Relaxed structures: R-3m Sb2Te3(0001) on R3m MoS2(0001)

4 cells of Sb2Te3(0001) on 7 of MoS2(0001), with [11-20] along [41-50]; the film is strained by −1.8% and −1.8% in the plane and +1.9% along its normal. The learned potential PET-MAD placed the film on the substrate, for up to three pairs of terminations. DFT then relaxed up to 6 Å on each side of the interface, with the rest of the substrate held and the rest of the film rigid, and the same atoms of each slab alone.

The strained slab of R-3m Sb2Te3(0001) alone (24 Sb and 36 Te atoms), relaxed in r2SCAN+rVV10:
60
Lattice="-1.5888 8.2555 0 -6.3551 -5.5037 0 0 0 43.2" pbc="T T F"
Te -5.641 -4.408 7.293
Te -2.462 -1.657 7.29
Te -6.438 -0.28 7.294
Te -3.261 2.472 7.291
Sb -4.84 -2.114 9.018
Sb -1.666 0.64 9.017
Sb -5.638 2.015 9.018
Sb -2.461 4.765 9.018
Te -4.054 0.181 11.03
Te -0.875 2.933 11.027
Te -4.846 4.308 11.029
Te -1.672 7.059 11.027
Sb -5.641 -4.407 13.034
Sb -2.463 -1.655 13.034
Sb -6.435 -0.279 13.034
Sb -3.258 2.473 13.034
Te -4.846 -2.114 14.768
Te -1.669 0.638 14.768
Te -5.641 2.014 14.768
Te -2.463 4.766 14.768
Te -4.052 0.179 17.856
Te -0.875 2.931 17.856
Te -4.847 4.307 17.856
Te -1.669 7.059 17.856
Sb -5.641 -4.407 19.59
Sb -2.463 -1.655 19.59
Sb -6.435 -0.279 19.59
Sb -3.258 2.473 19.59
Te -4.846 -2.114 21.602
Te -1.669 0.638 21.602
Te -5.641 2.014 21.602
Te -2.463 4.766 21.602
Sb -4.052 0.179 23.614
Sb -0.875 2.931 23.614
Sb -4.846 4.307 23.614
Sb -1.669 7.059 23.614
Te -5.641 -4.407 25.349
Te -2.463 -1.655 25.349
Te -6.435 -0.279 25.349
Te -3.258 2.473 25.349
Te -4.847 -2.114 28.436
Te -1.669 0.638 28.436
Te -5.641 2.014 28.436
Te -2.463 4.766 28.436
Sb -4.052 0.179 30.171
Sb -0.875 2.931 30.171
Sb -4.847 4.307 30.171
Sb -1.669 7.059 30.171
Te -5.64 -4.407 32.177
Te -2.462 -1.655 32.177
Te -6.434 -0.279 32.177
Te -3.257 2.473 32.177
Sb -4.843 -2.111 34.185
Sb -1.666 0.641 34.185
Sb -5.638 2.017 34.185
Sb -2.46 4.768 34.185
Te -4.05 0.178 35.91
Te -0.873 2.93 35.91
Te -4.845 4.306 35.91
Te -1.667 7.057 35.91
